Relaxed structures: I4/m Hf5Te4(100) on Fm-3m CaF2(110)

1 cell of Hf5Te4(100) on 2 of CaF2(110), with [001] along [1-10]; the film is strained by +1.8% and +1.7% in the plane and −2.0% along its normal. The learned potential PET-MAD placed the film on the substrate, for up to three pairs of terminations. DFT then relaxed up to 6 Å on each side of the interface, with the rest of the substrate held and the rest of the film rigid, and the same atoms of each slab alone.

The interface (20 Ca, 40 F, 15 Hf and 12 Te atoms), relaxed in r2SCAN+rVV10:
87
Lattice="3.8374 0 0 0 10.8537 0 0 0 50.4" pbc="T T F"
F 0.003 1.426 7.087
F 0.003 4 7.095
F 0.003 6.853 7.087
F 0.003 9.427 7.095
Ca 1.921 2.713 7.275
Ca 1.921 8.14 7.275
Ca 0.001 0 8.946
Ca 0.001 5.427 8.946
F 1.921 1.349 9.05
F 1.921 6.775 9.05
F 1.921 4.078 9.051
F 1.921 9.505 9.051
F 0.001 1.355 10.933
F 0.001 4.071 10.934
F 0.001 6.782 10.933
F 0.001 9.498 10.934
Ca 1.919 2.713 10.969
Ca 1.919 8.14 10.969
Ca 0 0 12.863
F 1.919 1.357 12.863
F 1.919 4.07 12.863
Ca 0 5.427 12.863
F 1.919 6.784 12.863
F 1.919 9.497 12.863
F 0 1.357 14.782
Ca 1.919 2.713 14.782
F 0 4.07 14.782
F 0 6.784 14.782
Ca 1.919 8.14 14.782
F 0 9.497 14.782
Ca 0 0 16.7
F 1.919 1.357 16.7
F 1.919 4.07 16.7
Ca 0 5.427 16.7
F 1.919 6.784 16.7
F 1.919 9.497 16.7
F 0 1.357 18.619
Ca 1.919 2.713 18.619
F 0 4.07 18.619
F 0 6.784 18.619
Ca 1.919 8.14 18.619
F 0 9.497 18.619
F 1.919 1.331 20.474
F 1.919 4.077 20.495
Ca 0 5.402 20.508
F 1.919 6.792 20.53
Ca 0.001 0.035 20.552
F 1.919 9.483 20.674
F 0.001 1.376 22.345
Ca 1.92 2.717 22.445
F 0.001 4.077 22.39
F 0.001 6.751 22.412
Ca 1.919 8.033 22.5
F 0.001 9.405 22.908
F 1.92 1.107 23.994
F 1.92 4.157 24.242
Ca 0.001 5.381 24.291
F 1.919 6.798 24.368
Ca 0.002 0.169 24.532
F 1.924 10.31 25.883
Te 0.006 2.473 26.73
Hf 1.925 0.505 27.758
Hf 1.925 3.645 28.557
Te 0.006 9.645 29.1
Hf 0.007 1.819 29.767
Te 0.006 4.937 30.265
Hf 1.926 10.629 31.129
Hf 1.926 3.26 31.704
Te 1.923 7.833 31.937
Te 0.009 1.292 32.761
Hf 0.004 5.893 32.972
Hf 0.004 9.296 33.55
Te 1.925 4.243 34.406
Hf 1.925 7.265 34.957
Te 1.923 10.287 35.512
Hf 0.011 5.226 36.366
Hf 0.006 8.639 36.941
Te 0.004 2.384 37.15
Te 1.927 6.705 37.966
Hf 1.922 0.412 38.213
Hf 1.922 3.902 38.789
Te 0.002 9.582 39.691
Hf 3.837 1.84 40.13
Te 0.003 4.854 40.822
Hf 1.921 0.031 41.428
Hf 1.919 3.042 42.016
Te 0.003 1.255 43.251

The strained slab of I4/m Hf5Te4(100) alone (15 Hf and 12 Te atoms), relaxed in r2SCAN+rVV10:
27
Lattice="3.8374 0 0 0 10.8537 0 0 0 30.24" pbc="T T F"
Te 0.015 2.393 6.873
Hf 1.934 0.623 8.074
Hf 1.934 3.651 8.67
Te 0.015 9.662 9.288
Hf 0.016 1.844 9.952
Te 0.015 4.935 10.397
Hf 1.934 10.596 11.318
Hf 1.934 3.274 11.859
Te 1.931 7.81 12.109
Te 0.017 1.272 12.924
Hf 0.012 5.874 13.135
Hf 0.012 9.277 13.712
Te 1.933 4.224 14.569
Hf 1.932 7.246 15.12
Te 1.931 10.268 15.675
Hf 0.018 5.207 16.529
Hf 0.014 8.62 17.104
Te 0.011 2.365 17.313
Te 1.935 6.686 18.129
Hf 1.929 0.393 18.376
Hf 1.93 3.883 18.952
Te 0.01 9.563 19.854
Hf 0.007 1.821 20.293
Te 0.011 4.835 20.984
Hf 1.929 0.012 21.591
Hf 1.927 3.022 22.179
Te 0.011 1.236 23.414
